Relaxed structures from a DFT study of these cases:
- a 2-atom Cu cluster on Si(100)-(2×1), with one OH and one H on each dimer, and every OH on the same side of the row
- a single Cu adatom on Si(100)-(2×1), with one OH and one H on each dimer, and every OH on the same side of the row
- a 3-atom Cu cluster on Si(100)-(2×1), with one OH and one H on each dimer, and every OH on the same side of the row
- a 4-atom Cu cluster on Si(100)-(2×1), with one OH and one H on each dimer, and every OH on the same side of the row
- a 5-atom Cu cluster on Si(100)-(2×1), with one OH and one H on each dimer, and every OH on the same side of the row
- a 6-atom Cu cluster on Si(100)-(2×1), with one OH and one H on each dimer, and every OH on the same side of the row

They can include metastable forms and reference structures, such as a clean host or a free molecule. Learned potentials proposed many of the starting structures, and made any amorphous part.

A slab (Cu6H24O4Si56), relaxed in rev-vdW-DF2 with the first 32 atoms held:
90
Lattice="10.8715 0 0 0 10.8715 0 0 0 29.5" pbc="T T F"
H 0.806 0.806 2.006
H 6.239 0.804 2
H 1.912 1.912 2.006
H 7.35 1.914 2
H 3.524 3.524 2.006
H 8.957 3.522 2
H 4.63 4.63 2.006
H 10.068 4.632 2
H 0.804 6.239 2
H 6.242 6.242 2.006
H 7.348 7.348 2.006
H 1.914 7.35 2
H 3.522 8.957 2
H 8.959 8.959 2.006
H 4.632 10.068 2
H 10.066 10.066 2.006
Si 0 0 2.928
Si 5.436 0 2.928
Si 2.718 2.718 2.928
Si 8.154 2.718 2.928
Si 0 5.436 2.928
Si 5.436 5.436 2.928
Si 2.718 8.154 2.928
Si 8.154 8.154 2.928
Si 4.077 1.359 4.287
Si 9.513 1.359 4.287
Si 1.359 4.077 4.287
Si 6.795 4.077 4.287
Si 4.077 6.795 4.287
Si 9.513 6.795 4.287
Si 1.359 9.513 4.287
Si 6.795 9.513 4.287
Si 5.449 2.692 5.64
Si 2.736 10.85 5.646
Si 8.133 0.013 5.657
Si 10.855 2.747 5.662
Si 8.178 5.43 5.657
Si 2.706 5.454 5.652
Si 0.018 8.135 5.65
Si 5.414 8.168 5.653
Si 1.365 1.355 6.947
Si 4.071 4.055 6.948
Si 6.795 6.801 6.962
Si 9.496 9.49 6.957
Si 6.771 1.349 7.076
Si 9.531 4.113 7.1
Si 1.379 6.808 7.079
Si 4.058 9.495 7.079
Si 2.738 2.681 8.3
Si 5.487 5.365 8.263
Si 8.125 8.162 8.327
Si 0.011 10.844 8.253
Si 8.148 2.726 8.428
Si 0.062 5.477 8.511
Si 2.732 8.129 8.527
Si 5.396 10.828 8.482
Si 9.519 1.276 9.647
Si 3.981 1.34 9.825
Si 1.415 3.913 9.813
Si 6.763 4.069 9.78
Si 4.253 6.541 9.848
Si 9.488 6.887 9.824
Si 6.761 9.405 9.841
Si 1.22 9.597 9.893
Cu 4.439 9.721 10.607
Cu 1.13 5.961 10.805
Cu 2.719 7.899 10.865
Si 2.053 0.631 11.029
Si 0.289 2.247 10.999
Si 5.038 3.045 11.028
Si 7.725 5.845 11.013
Si 10.147 8.854 11.011
Si 8.454 10.55 10.983
Si 3.341 4.741 11.131
Si 5.994 7.515 11.117
Cu 9.976 5.911 12.063
H 5.476 2.63 12.402
H 8.321 5.399 12.417
Cu 0.894 7.67 12.406
Cu 2.655 9.626 12.37
O 8.005 0.276 12.473
O 10.551 2.657 12.505
H 2.329 0.397 12.595
H 10.415 8.667 12.591
H 10.667 3.606 12.743
H 8.579 0.98 12.83
O 3.198 4.92 12.784
O 5.787 7.707 12.755
H 2.542 5.6 13.047
H 4.989 8.227 12.987

A slab (Cu6H24O4Si56), relaxed in PBEsol with the first 32 atoms held:
90
Lattice="10.8715 0 0 0 10.8715 0 0 0 29.5" pbc="T T F"
H 0.806 0.806 2.006
H 6.239 0.804 2
H 1.912 1.912 2.006
H 7.35 1.914 2
H 3.524 3.524 2.006
H 8.957 3.522 2
H 4.63 4.63 2.006
H 10.068 4.632 2
H 0.804 6.239 2
H 6.242 6.242 2.006
H 7.348 7.348 2.006
H 1.914 7.35 2
H 3.522 8.957 2
H 8.959 8.959 2.006
H 4.632 10.068 2
H 10.066 10.066 2.006
Si 0 0 2.928
Si 5.436 0 2.928
Si 2.718 2.718 2.928
Si 8.154 2.718 2.928
Si 0 5.436 2.928
Si 5.436 5.436 2.928
Si 2.718 8.154 2.928
Si 8.154 8.154 2.928
Si 4.077 1.359 4.287
Si 9.513 1.359 4.287
Si 1.359 4.077 4.287
Si 6.795 4.077 4.287
Si 4.077 6.795 4.287
Si 9.513 6.795 4.287
Si 1.359 9.513 4.287
Si 6.795 9.513 4.287
Si 5.464 2.686 5.641
Si 10.841 2.753 5.644
Si 2.707 5.447 5.62
Si 8.178 5.423 5.641
Si 0.009 8.137 5.625
Si 5.416 8.177 5.638
Si 2.733 10.857 5.63
Si 8.134 0.017 5.658
Si 1.354 1.363 6.911
Si 4.089 4.075 6.916
Si 6.801 6.806 6.923
Si 9.501 9.489 6.95
Si 1.357 6.786 7.006
Si 6.789 1.355 7.093
Si 9.516 4.101 7.091
Si 4.088 9.541 7.057
Si 10.865 0.007 8.233
Si 2.755 2.679 8.22
Si 5.483 5.408 8.225
Si 8.142 8.134 8.296
Si 2.712 8.139 8.364
Si 8.154 2.733 8.459
Si 0.06 5.459 8.458
Si 5.424 10.861 8.494
Si 9.543 1.278 9.684
Si 1.421 3.856 9.714
Si 6.729 4.117 9.746
Si 4.214 6.704 9.693
Si 4.023 1.431 9.754
Si 9.487 6.864 9.805
Si 6.827 9.437 9.766
Si 1.272 9.601 9.752
Cu 2.208 7.541 10.504
Cu 0.675 5.738 10.724
Si 2.152 0.605 10.922
Si 7.613 5.95 10.923
Si 10.251 8.786 10.939
Si 0.392 2.192 10.967
Si 4.922 3.234 10.953
Si 3.196 4.949 10.956
Si 5.932 7.622 10.955
Si 8.544 10.469 10.964
Cu 9.681 5.935 12.105
Cu 2.16 9.426 12.059
H 2.556 0.131 12.414
H 5.317 2.841 12.352
H 8.062 5.572 12.427
Cu 0.782 7.411 12.404
O 8.022 0.076 12.477
O 10.786 2.688 12.482
H 10.697 3.678 12.528
O 5.314 7.861 12.542
Cu 3.257 7.432 12.641
H 10.494 8.58 12.553
O 3.103 5.215 12.653
H 8.582 0.748 12.907
H 2.15 5.303 12.903
H 5.634 8.655 13.008

A slab (Cu6H24O4Si56), relaxed in rev-vdW-DF2 with the first 32 atoms held:
90
Lattice="10.8715 0 0 0 10.8715 0 0 0 29.5" pbc="T T F"
H 0.806 0.806 2.006
H 6.239 0.804 2
H 1.912 1.912 2.006
H 7.35 1.914 2
H 3.524 3.524 2.006
H 8.957 3.522 2
H 4.63 4.63 2.006
H 10.068 4.632 2
H 0.804 6.239 2
H 6.242 6.242 2.006
H 7.348 7.348 2.006
H 1.914 7.35 2
H 3.522 8.957 2
H 8.959 8.959 2.006
H 4.632 10.068 2
H 10.066 10.066 2.006
Si 0 0 2.928
Si 5.436 0 2.928
Si 2.718 2.718 2.928
Si 8.154 2.718 2.928
Si 0 5.436 2.928
Si 5.436 5.436 2.928
Si 2.718 8.154 2.928
Si 8.154 8.154 2.928
Si 4.077 1.359 4.287
Si 9.513 1.359 4.287
Si 1.359 4.077 4.287
Si 6.795 4.077 4.287
Si 4.077 6.795 4.287
Si 9.513 6.795 4.287
Si 1.359 9.513 4.287
Si 6.795 9.513 4.287
Si 2.699 5.455 5.643
Si 0.01 8.136 5.642
Si 5.411 8.174 5.649
Si 2.731 10.855 5.643
Si 8.132 0.018 5.665
Si 5.456 2.691 5.653
Si 10.845 2.752 5.654
Si 8.176 5.423 5.652
Si 1.352 1.362 6.934
Si 4.074 4.072 6.944
Si 6.789 6.797 6.943
Si 9.497 9.491 6.965
Si 6.781 1.353 7.106
Si 9.519 4.102 7.106
Si 1.35 6.792 7.056
Si 4.067 9.518 7.08
Si 10.856 0.008 8.261
Si 2.734 2.686 8.269
Si 5.468 5.401 8.264
Si 8.126 8.14 8.31
Si 8.158 2.732 8.474
Si 0.038 5.465 8.51
Si 2.697 8.134 8.45
Si 5.406 10.849 8.502
Si 9.537 1.29 9.72
Si 4.015 1.407 9.785
Si 1.436 3.899 9.797
Si 6.74 4.107 9.778
Si 4.175 6.658 9.767
Si 6.799 9.432 9.789
Si 1.237 9.609 9.823
Si 9.438 6.884 9.857
Cu 2.202 7.584 10.647
Cu 0.599 5.806 10.788
Si 2.15 0.592 10.99
Si 0.392 2.203 11.022
Si 4.992 3.148 11.025
Si 3.266 4.846 11.036
Si 7.608 5.932 11
Si 5.908 7.613 11.005
Si 10.209 8.8 11.009
Si 8.499 10.492 11.003
Cu 9.699 5.829 12.334
Cu 2.194 9.444 12.285
H 5.419 2.72 12.402
O 7.926 0.117 12.5
H 2.555 0.198 12.491
H 8.002 5.535 12.491
O 10.775 2.62 12.566
Cu 0.763 7.402 12.568
O 5.321 7.877 12.603
H 10.434 8.598 12.594
H 10.643 3.596 12.68
O 3.083 5.134 12.718
Cu 3.221 7.408 12.848
H 8.472 0.78 12.959
H 2.128 5.2 12.958
H 5.629 8.686 13.05
